Relaxed surfaces of LaPrNi8Ru2 (C222)

Miller indices refer to the conventional cell with roughly a = 5.0 Å, b = 8.8 Å, c = 8.1 Å. A slab's termination, or an adsorbate's site, needn't be the most stable one. Unless it was free, the lattice is the bulk crystal's, which may come from another functional.

A (010) slab (3 La, 24 Ni, 3 Pr and 6 Ru atoms, net moment 20.6 μB), relaxed in r2SCAN with the first 12 atoms held:
36
Lattice="5.0394 0 0 0 8.0116 0 0 0 27.3696" pbc="T T F"
La 2.52 0 12.214
Ni 0 2.01 12.214
Pr 2.52 4.006 12.214
Ni 0 6.002 12.214
Ni 0 0 13.669
Ni 0 4.006 13.668
Ru 1.26 2.008 14.411
Ni 3.78 2.009 14.411
Ni 1.26 6.002 14.411
Ru 3.78 6.004 14.411
Ni 2.52 0 15.154
Ni 2.52 4.006 15.155
La 0 0 7.877
Pr 0 4.006 7.918
Ni 2.487 2.02 7.965
Ni 2.552 5.992 7.965
Ni 2.52 0 9.272
Ni 2.52 4.006 9.307
Ni 1.254 2.008 10.036
Ru 3.805 2.004 9.974
Ru 1.234 6.008 9.974
Ni 3.786 6.004 10.036
Ni 0 0 10.749
Ni 0 4.006 10.766
La 0 0 16.597
Ni 2.566 2.009 16.64
Pr 0 4.006 16.6
Ni 2.473 6.003 16.64
Ni 2.52 0 18.414
Ni 2.52 4.006 18.363
Ni 1.161 2.009 18.73
Ni 3.878 6.003 18.73
Ru 3.713 2.009 18.826
Ru 1.326 6.003 18.826
Ni 0 0 19.345
Ni 0 4.006 19.369

A (110) slab (3 La, 24 Ni, 3 Pr and 6 Ru atoms, net moment 20.9 μB), relaxed in r2SCAN with the first 12 atoms held:
36
Lattice="5.0655 0 0 0 8.0116 0 0 0 27.2931" pbc="T T F"
Ni 0.043 0 12.192
Ni 0.044 4.006 12.193
Ni 1.305 2.01 12.915
Ru 3.838 2.008 12.915
Ni 1.305 6.002 12.915
Ni 3.838 6.002 12.915
Ni 2.568 0 13.639
Ni 2.566 4.006 13.638
La 0.052 0 15.101
Ni 2.585 2.009 15.101
Pr 0.052 4.006 15.101
Ru 2.585 6.004 15.101
Ni 2.559 4.01 8.051
Ni 2.538 8.004 8.084
Ru 1.232 2.014 8.497
Ni 3.74 2.007 8.618
Ni 3.741 6.006 8.636
Ni 1.336 5.998 8.657
Ni 5.013 4.033 8.914
Ni 5.021 7.982 8.859
Ni 0.059 2.013 10.675
Ru 0.016 6.002 10.703
La 2.538 0.025 10.765
Pr 2.539 3.987 10.764
Ni 2.6 0.002 16.605
Ni 2.603 4.001 16.585
Ru 1.347 2.004 17.349
Ni 3.849 2.006 17.275
Ni 1.355 6.003 17.297
Ni 3.825 6.004 17.297
Ni 0.03 4.019 18.015
Ni 0.034 7.998 18.045
Ni 0.016 2.016 19.336
Pr 2.598 4.029 19.408
Ru 0.069 5.997 19.39
La 2.608 7.965 19.45

A (021) slab (6 La, 48 Ni, 6 Pr and 12 Ru atoms, net moment 40.7 μB), relaxed in r2SCAN with the first 26 atoms held:
72
Lattice="9.4787 0 0 -2.6793 9.7162 0 0 0 27.1985" pbc="T T F"
Pr 7.46 2.057 11.673
Pr 6.121 6.915 11.673
Ni 2.73 3.367 12.324
Ni 1.39 8.225 12.324
Ru 1.024 1.589 12.639
Ni 0.353 4.018 12.639
Ni 5.103 4.021 12.633
Ru -0.316 6.447 12.639
Ni -0.987 8.876 12.639
Ni 3.764 8.879 12.633
Ni 7.464 4.672 12.947
Ni 6.125 9.53 12.947
La 4.074 1.124 13.599
La 2.735 5.982 13.599
Ni -0.655 2.433 14.251
Ni -1.995 7.291 14.251
Ni 7.126 0.658 14.559
Ni 1.706 3.084 14.566
Ru 6.455 3.087 14.56
Ni 5.787 5.516 14.559
Ni 0.366 7.942 14.566
Ru 5.116 7.945 14.56
Ni 4.079 3.739 14.875
Ni 2.74 8.597 14.875
Pr 0.689 0.19 15.526
Pr -0.651 5.048 15.526
Pr 3.566 8.855 8.014
Ni 1.412 0.412 8.668
Ni 0.12 5.294 8.7
Ru 7.867 3.515 8.766
Ru 6.468 8.376 8.805
Ni 3.77 0.988 8.903
Ni 8.452 1.113 8.949
Ni 2.427 5.989 8.907
Ni 7.188 5.999 8.922
Ni 6.073 1.872 9.16
Ni 4.85 6.47 9.155
La 1.394 2.986 9.629
La -0.029 7.851 9.72
Ni 6.008 4.261 10.13
Ni 4.821 9.142 10.466
Ru 5.112 0.069 10.665
Ni 4.4 2.518 10.735
Ni -1.039 4.884 10.744
Ru 3.725 4.913 10.681
Ni 3.107 7.385 10.724
Ni 0.346 0.087 10.755
Ni 2.698 0.743 11.022
Ni 1.329 5.595 10.989
Ni 5.477 1.512 16.194
Ni 4.111 6.365 16.188
Ni 6.473 6.984 16.441
Ni 7.874 2.134 16.458
Ni 3.087 2.154 16.463
Ru 2.429 4.552 16.526
Ni 1.692 6.996 16.476
Ru 1.049 9.405 16.529
Ni -0.675 7.627 16.737
Ni 0.807 2.825 17.076
La 4.144 8.983 17.477
La 5.426 4.122 17.564
Ni 1.977 0.739 18.035
Ni 0.66 5.319 18.044
Ni 4.384 1.169 18.294
Ni 8.368 3.715 18.271
Ni 3.011 6.143 18.291
Ni -2.346 8.584 18.259
Ru 9.079 1.235 18.44
Ru 7.765 6.119 18.389
Ni 6.689 1.851 18.507
Ni 5.365 6.763 18.521
Pr 0.553 8.018 19.184

A (111) slab (3 La, 24 Ni, 3 Pr and 6 Ru atoms, net moment 20.9 μB), relaxed in r2SCAN with the first 14 atoms held:
36
Lattice="5.0655 0 0 2.5068 9.1268 0 0 0 26.5181" pbc="T T F"
La 2.559 4.939 11.023
Ni 2.566 0.029 11.658
Ni 1.305 2.128 11.979
Ni 3.838 2.128 11.979
Ni 5.091 6.703 11.985
Ni 5.109 4.238 12.306
Pr 2.559 8.455 12.942
Ni 2.568 3.545 13.577
Ru 2.585 1.082 13.899
Ru 3.838 5.654 13.904
Ni 6.371 5.656 13.904
Ni 5.11 7.754 14.226
La 5.117 2.845 14.861
Ni 2.566 7.062 15.495
Ni 5.099 1.989 8.029
Ni 1.336 4.142 8.282
Ni 3.746 4.091 8.259
Ni 2.565 8.734 8.285
Ni 2.614 6.236 8.587
Pr 2.555 1.374 9.068
Ni 5.011 5.811 9.334
Ru 6.321 7.729 10.03
Ru 5.091 3.255 10.091
Ni 3.819 7.766 10.097
Ni 5.078 0.767 10.347
Ni 1.347 0.015 15.826
Ni 3.857 0.029 15.821
Ni 2.565 4.61 15.819
Ni 2.577 2.133 16.166
Pr 5.116 6.285 16.769
Ni 5.181 1.459 17.426
Ni 3.906 3.553 17.647
Ru 2.57 8.1 17.687
Ru 1.354 3.55 17.766
Ni 2.595 5.652 17.978
La 2.676 0.693 18.549

A (132) slab (5 La, 40 Ni, 5 Pr and 10 Ru atoms, net moment 33.9 μB), relaxed in r2SCAN with the first 24 atoms held:
60
Lattice="8.7436 0 0 -0.0301 9.4786 0 0 0 25.2843" pbc="T T F"
Ni 0.045 1.013 11.036
Ru 4.402 5.762 11.042
Ni 2.239 0.336 12.106
Ru 6.61 0.337 12.107
Ni 1.507 2.707 12.117
La 4.417 2.711 12.11
Ni 7.327 2.716 12.103
Ni 2.224 5.086 12.113
Ni 6.595 5.087 12.113
Ni 5.865 7.445 12.118
Pr 0.03 7.451 12.11
Ni 2.939 7.456 12.101
Ru 0.045 4.409 13.183
Ni 4.402 9.138 13.177
Ni 2.97 1.362 14.243
Ni 7.326 6.102 14.242
Ru 2.224 8.462 14.248
Ni 6.595 8.461 14.247
La 0.06 1.358 14.25
Ni 5.894 1.353 14.258
Ni 2.239 3.733 14.254
Ni 6.61 3.733 14.254
Ni 1.508 6.092 14.259
Pr 4.417 6.097 14.25
La 4.382 5.537 7.784
Ni 3.098 0.576 7.909
Ni 5.73 0.579 7.904
Pr 0.03 0.695 7.851
Ru 6.522 2.942 7.861
Ni 2.248 2.982 7.93
Ni 1.581 5.318 8.003
Ni 7.211 5.317 7.993
Ni 2.229 7.779 7.981
Ni 6.556 7.808 7.981
Ru 0.014 7.101 8.719
Ni 4.379 2.4 8.849
Ru 2.2 1.676 9.943
Ni 6.616 1.677 9.942
Ni 2.961 4.11 9.919
Ni 5.844 4.106 9.881
La 0.025 4.086 10.005
Ni 2.211 6.458 9.998
Ni 6.568 6.464 9.995
Ni 1.398 8.815 9.972
Ni 7.377 8.812 9.98
Pr 4.383 8.822 10.052
Ni 0.06 7.725 15.32
Ru 4.43 2.972 15.457
Ni 2.102 2.413 16.286
Ni 6.771 2.414 16.288
Ni 5.842 4.743 16.341
Ni 3.005 4.766 16.319
Ni 2.299 7.155 16.284
Ru 6.596 7.177 16.347
Ni 1.383 0.001 16.364
Pr 0.068 4.725 16.403
Ni 7.485 9.457 16.387
La 4.462 0.047 16.492
Ni 4.421 6.522 17.087
Ru 0.054 1.727 17.415

A (010) slab (6 La, 48 Ni, 6 Pr and 12 Ru atoms, net moment 40.3 μB), relaxed in r2SCAN:
72
Lattice="5.0394 0 0 0 16.0232 0 0 0 28.823" pbc="T T F"
Ni 2.518 1.977 7.999
Pr 0.039 4.013 7.957
Ni 2.581 6.006 8.05
La 0.035 15.911 8.014
Ni 2.557 -0.001 9.341
Ni 2.556 3.992 9.31
Ni 2.536 7.98 9.383
Ni 2.555 12.054 9.429
Ru 3.836 2.011 10.001
Ru 1.225 5.955 10.006
Ru 3.831 10.014 9.962
Ru 1.284 14.07 10.018
Ni 1.276 2.019 10.055
Ni 3.791 5.982 10.069
Ni 1.372 10.028 10.053
Ni 3.769 14.053 10.061
Ni 0.027 12.041 10.318
Ni 0.04 8.013 10.363
Ni 0 0.011 10.808
Ni 5.033 4.004 10.82
Ni 4.991 10.029 12.138
Ni 0.024 2.014 12.248
Ni 0.013 6.049 12.217
La 2.527 8.013 12.188
Pr 2.52 12.019 12.186
Ni 0.019 13.966 12.181
La 2.535 0.013 12.256
Pr 2.529 4.012 12.253
Ni 0.007 4.022 13.669
Ni 5.038 8.024 13.686
Ni 5.031 12.013 13.681
Ni 0.017 16.016 13.66
Ni 3.799 2.014 14.44
Ni 1.26 6.005 14.418
Ru 3.775 6.013 14.424
Ru 1.248 10.025 14.362
Ni 3.76 10.025 14.383
Ni 1.259 14.017 14.405
Ru 3.784 14.025 14.399
Ru 1.272 2.013 14.461
Ni 2.521 0.013 15.137
Ni 2.528 4.001 15.142
Ni 2.502 8.004 15.163
Ni 2.513 12.034 15.154
La 5.033 0.001 16.635
Pr 0 4.007 16.637
Ni 2.501 5.955 16.642
La 5.024 8.024 16.567
Ni 2.495 10.026 16.575
Pr 5.031 12.024 16.57
Ni 2.506 14.061 16.606
Ni 2.569 2.017 16.685
Ni 2.519 8.022 18.015
Ni 2.526 12.016 18.003
Ni 2.479 0.001 18.46
Ni 2.493 4.029 18.505
Ni 1.147 2.016 18.77
Ni 3.79 6.041 18.762
Ru 1.236 6.059 18.805
Ni 1.244 10.031 18.768
Ru 3.723 10.023 18.822
Ru 1.295 13.967 18.817
Ni 3.768 13.994 18.754
Ru 3.728 2.003 18.861
Ni 5.005 4.043 19.394
Ni 5.023 15.992 19.44
Ni 5.003 8.01 19.482
Ni 5.003 12.004 19.513
La 2.485 7.9 20.809
Ni 0.002 9.989 20.824
Ni 4.978 14.017 20.773
Pr 2.481 12.025 20.866
